Computed properties of V4Co4Zn3Cu (I4mm)

This crystal was modelled from VRuZn (P4/nmm; itself a constructed crystal) by replacing 25% of the Zn by Cu in an ordered pattern, then replacing Ru by Co.

Structure relaxed by r2SCAN in the program VASP. Relaxed separately: PBEsol (VASP) and the machine-learned potential SevenNet-0.

Computing times, on virtual CPUs of a shared Intel Xeon server
Method | k-points | One run
r2SCAN (VASP) | 7×7×7 | 3 min on 12 CPUs
PBEsol (VASP) | 7×7×7 | 88 s on 6 CPUs
SevenNet-0 | n/a | under 1 s on 1 CPU
One run is the wall time to compute the 12-atom cell from scratch, at fixed geometry with those k-points, plus any analysis of its bands, orbitals and charges, which differs between methods.

The properties listed below are for a state with no moment on Co. The density of states is a broadened average over interpolated bands, and can be 20% or more from the value at the Fermi level itself.

The crystal is tetragonal (I4mm). Its primitive cell in POSCAR format:
V4Co4Zn3Cu
1.0
-2.8484 2.8484 0
-2.8484 -2.8484 0
2.8484 0 8.8537
V Cu Zn Co
4 1 3 4
Direct
0.797 0.797 0.0941
0.2955 0.2955 0.091
0.7051 0.2051 0.9101
0.2051 0.7051 0.9101
0.9575 0.9575 0.415
0.453 0.453 0.406
0.5438 0.0438 0.5875
0.0438 0.5438 0.5875
0.1309 0.1309 0.7617
0.631 0.631 0.7619
0.3687 0.8687 0.2375
0.8687 0.3687 0.2375

At 0 K, SevenNet-0 finds no imaginary vibration in a supercell of 48 atoms.

Property | Method and value
Formation energy (eV/atom) | r2SCAN gives −0.097, PBEsol gives −0.171, SevenNet-0 gives −0.122
Volume per atom (Å³) | r2SCAN gives 11.97, PBEsol gives 11.80, SevenNet-0 gives 12.53
Bulk modulus (GPa) | SevenNet-0 gives 173
Density of states within 0.4 eV of E_F (states/eV per atom) | r2SCAN gives 0.55, PBEsol gives 0.60

It has no band gap in r2SCAN, and the states at the Fermi level are mainly Co d and V d.